Relaxed crystal structures

Co(OH)F (Pnma), relaxed in r2SCAN:
{"group": "Pbnm", "cell": {"a": 4.601, "b": 10.203, "c": 3.186}, "sites": [["Co", "4c", 0.0149, 0.8706, 0.25], ["O", "4c", 0.2079, 0.0542, 0.25], ["F", "4c", 0.7234, 0.2003, 0.25], ["H", "4c", 0.4124, 0.0765, 0.25]]}

CoSO4·H2O (C2/c), relaxed in r2SCAN:
{"group": "C2/c", "cell": {"a": 6.901, "b": 7.671, "c": 7.568, "beta": 118.51}, "sites": [["Co", "4b", 0, 0.5, 0], ["S", "4e", 0, 0.1579, 0.25], ["O", "8f", 0.1722, 0.0481, 0.4043], ["O", "8f", 0.1023, 0.2706, 0.1562], ["O", "4e", 0, 0.6365, 0.25], ["H", "8f", 0.1312, 0.7115, 0.2961]]}

CoFeO(PO4) (C2/c), relaxed in r2SCAN:
{"group": "C2/c", "cell": {"a": 7.58, "b": 7.542, "c": 7.133, "beta": 120.76}, "sites": [["Fe", "4b", 0, 0.5, 0], ["Co", "4c", 0.25, 0.25, 0], ["P", "4e", 0, 0.1208, 0.25], ["O", "4e", 0, 0.6078, 0.25], ["O", "8f", 0.1885, 0.0002, 0.3729], ["O", "8f", 0.0355, 0.2401, 0.0981]]}

Co2(PO4)(OH) (Cc), relaxed in r2SCAN:
{"group": "Cc", "cell": {"a": 7.453, "b": 7.497, "c": 7.706, "beta": 119.47}, "sites": [["Co", "4a", 0, 0.4923, 0], ["Co", "4a", 0.283, 0.2423, 0.0642], ["P", "4a", 0.0151, 0.1265, 0.2865], ["O", "4a", 0.0369, 0.6305, 0.2916], ["H", "4a", 0.1624, 0.6064, 0.2862], ["O", "4a", 0.2017, 0.0078, 0.4197], ["O", "4a", 0.8275, 0.0042, 0.1609], ["O", "4a", 0.0689, 0.2437, 0.1544], ["O", "4a", 0.9574, 0.2476, 0.4138]]}

CoVO(PO4) (C2/c), relaxed in PBEsol:
{"group": "C2/c", "cell": {"a": 7.471, "b": 7.455, "c": 7.132, "beta": 120.53}, "sites": [["V", "4b", 0, 0.5, 0], ["Co", "4c", 0.25, 0.25, 0], ["P", "4e", 0, 0.1222, 0.25], ["O", "4e", 0, 0.5922, 0.25], ["O", "8f", 0.1909, 0.9981, 0.3626], ["O", "8f", 0.0272, 0.2424, 0.0903]]}
